Relaxed point defects in Ga7AlSb8 (F-43m)

Each is one defect in a periodic cell, named by the atoms that it adds and removes. Nearby atoms may have rearranged, and its site needn't be the most stable one. Unless it was free, the lattice is the bulk crystal's, which may come from another functional.

One interstitial H atom (Al4Ga28HSb32, charge +1), loosely relaxed in r2SCAN+rVV10:
65
Lattice="0 12.2223 0 -12.2223 0 0 0 0 12.2223" pbc="T T T"
Al -6.116 0.018 0.001
Ga -9.168 3.097 0.014
Al -0.013 6.126 -0.001
Ga -3.088 9.184 0.018
H -11.252 11.695 0.731
Sb -7.652 1.551 1.522
Sb -10.694 4.61 1.532
Sb -4.586 4.605 1.535
Sb -7.602 7.629 1.542
Sb -1.564 7.645 1.522
Sb -4.598 10.706 1.541
Sb -1.577 1.586 1.561
Sb -10.479 10.514 1.754
Ga -6.129 3.082 3.044
Ga -3.087 0.009 3.061
Ga -12.194 3.078 3.055
Ga -9.172 6.133 3.054
Ga -3.058 6.116 3.074
Ga -0.092 9.146 3.091
Ga -6.088 9.165 3.078
Ga -9.067 0.048 3.157
Sb -10.694 1.543 4.594
Sb -4.602 1.556 4.577
Sb -7.653 4.601 4.571
Sb -1.515 4.591 4.583
Sb -4.572 7.641 4.603
Sb -10.698 7.662 4.583
Sb -7.58 10.696 4.639
Sb -1.561 10.718 4.591
Ga -6.078 0.026 6.142
Al -0.015 0.021 6.118
Ga -9.162 3.077 6.106
Ga -3.069 3.08 6.098
Al -6.126 6.12 6.12
Ga 0.001 6.127 6.107
Ga -9.172 9.189 6.116
Ga -3.058 9.173 6.126
Sb -7.626 1.56 7.636
Sb -1.548 1.562 7.637
Sb -10.673 4.625 7.626
Sb -4.578 4.598 7.643
Sb -7.656 7.664 7.644
Sb -1.518 7.652 7.641
Sb -10.691 10.716 7.636
Sb -4.573 10.71 7.654
Ga -9.16 0.022 9.136
Ga -0.025 3.128 9.12
Ga -3.064 0.027 9.161
Ga -6.101 3.078 9.169
Ga -9.159 6.135 9.181
Ga -3.068 6.142 9.161
Ga -12.195 9.179 9.151
Ga -6.128 9.192 9.156
Sb -10.66 1.625 10.619
Sb -4.585 1.545 10.695
Sb -7.63 4.6 10.698
Sb -1.551 4.608 10.684
Sb -10.697 7.657 10.7
Sb -4.599 7.667 10.687
Sb -7.648 10.727 10.678
Sb -1.555 10.672 10.672
Ga -0.244 0.295 11.954
Ga -3.083 3.095 12.212
Ga -6.092 6.119 12.218
Ga -9.089 9.125 12.185

One interstitial H atom (Al4Ga28HSb32, charge -1), loosely relaxed in r2SCAN+rVV10:
65
Lattice="0 12.2223 0 -12.2223 0 0 0 0 12.2223" pbc="T T T"
Ga -0.011 0.015 0.012
Ga -9.158 3.053 0.001
Ga -3.08 3.085 0.031
Ga -6.113 6.107 0.002
Ga -3.045 9.176 0.017
Sb -7.639 1.49 1.491
Sb -1.543 1.543 1.544
Sb -10.704 4.57 1.527
Sb -7.65 7.647 1.53
Sb -1.511 7.631 1.511
Sb -10.703 10.706 1.535
Sb -4.571 10.703 1.542
Sb -4.604 4.607 1.564
Ga -6.161 3.053 3.046
Ga -9.23 6.144 3.038
Ga -6.143 9.213 3.048
Ga -0.018 9.173 3.046
Ga -9.191 0.032 3.059
Ga -3.085 0.034 3.085
Ga -0.029 3.085 3.08
Ga -3.074 6.169 3.076
Sb -7.765 4.543 4.516
Sb -10.724 1.543 4.593
Sb -4.608 1.566 4.608
Sb -1.562 4.606 4.605
Sb -10.712 7.67 4.601
Sb -4.569 7.754 4.569
Sb -7.676 10.713 4.589
Sb -1.542 10.702 4.571
H -4.744 4.673 4.745
Al -5.667 5.634 5.667
Ga -9.203 3.057 6.132
Ga -0.002 6.107 6.114
Ga -3.049 9.212 6.143
Al -12.188 12.169 6.116
Ga -6.107 12.217 6.107
Ga -3.047 3.054 6.161
Ga -9.081 9.084 6.161
Sb -7.438 7.462 7.44
Sb -7.638 1.536 7.638
Sb -1.491 1.491 7.637
Sb -10.638 10.649 7.644
Sb -10.691 4.611 7.667
Sb -1.53 7.646 7.651
Sb -4.588 10.713 7.678
Sb -4.516 4.544 7.766
Ga -9.084 6.2 9.084
Ga -6.16 9.084 9.082
Ga -9.165 0.006 9.167
Ga -3.057 0.032 9.191
Ga -6.13 3.055 9.203
Ga 0 3.051 9.159
Ga -3.036 6.143 9.232
Ga -12.215 9.179 9.172
Sb -7.644 10.648 10.64
Sb -10.699 1.532 10.701
Sb -4.591 1.542 10.724
Sb -7.665 4.61 10.69
Sb -1.525 4.569 10.707
Sb -10.663 7.645 10.664
Sb -4.599 7.669 10.714
Sb -1.531 10.706 10.702
Al -12.194 6.108 12.195
Ga -9.174 9.18 12.217
Al -6.115 12.17 12.188

One interstitial H atom (Al4Ga28HSb32, atomic moments summing to 0.5 μB), loosely relaxed in r2SCAN+rVV10:
65
Lattice="0 12.2223 0 -12.2223 0 0 0 0 12.2223" pbc="T T T"
Al -6.119 0.016 0.006
Al -0.016 6.12 0.009
H -11.521 11.5 0.748
Sb -7.647 1.56 1.527
Sb -1.572 1.618 1.531
Sb -10.675 4.613 1.533
Sb -4.58 4.62 1.529
Sb -7.585 7.636 1.536
Sb -1.545 7.668 1.53
Sb -4.57 10.716 1.529
Sb -10.38 10.423 1.824
Ga -3.058 0.031 3.044
Ga -12.208 3.092 3.047
Ga -6.11 3.082 3.046
Ga -9.083 0.056 3.143
Ga -9.155 6.144 3.059
Ga -3.058 6.136 3.068
Ga -0.043 9.118 3.13
Ga -6.088 9.194 3.061
Sb -10.713 1.545 4.586
Sb -4.586 1.554 4.574
Sb -7.644 4.595 4.573
Sb -1.519 4.608 4.581
Sb -10.693 7.631 4.62
Sb -4.582 7.659 4.594
Sb -7.584 10.718 4.62
Sb -1.547 10.718 4.576
Ga -6.086 0.028 6.134
Al -0.016 0.012 6.124
Ga -9.18 3.08 6.097
Ga -3.063 3.082 6.097
Al -6.121 6.124 6.122
Ga -0.008 6.121 6.133
Ga -9.153 9.189 6.106
Ga -3.06 9.189 6.115
Sb -7.637 1.561 7.62
Sb -1.547 1.562 7.639
Sb -10.685 4.614 7.633
Sb -4.574 4.6 7.647
Sb -1.524 7.669 7.641
Sb -10.673 10.715 7.634
Sb -4.582 10.718 7.633
Sb -7.644 7.671 7.653
Ga -9.16 0.03 9.148
Ga -3.092 0.031 9.146
Ga -0.016 3.107 9.136
Ga -6.126 3.084 9.16
Ga -9.178 6.143 9.17
Ga -3.063 6.147 9.167
Ga -12.209 9.202 9.151
Ga -6.111 9.196 9.166
Sb -10.663 1.614 10.634
Sb -1.564 10.724 10.633
Sb -4.601 1.555 10.689
Sb -7.635 4.621 10.689
Sb -1.548 4.603 10.683
Sb -10.713 7.662 10.699
Sb -4.583 7.674 10.694
Sb -7.649 10.719 10.682
Ga -0.2 0.25 12.01
Ga -9.16 3.094 12.221
Ga -3.096 3.099 12.214
Ga -6.09 6.12 12.221
Ga -9.084 9.105 12.189
Ga -3.052 9.203 12.214
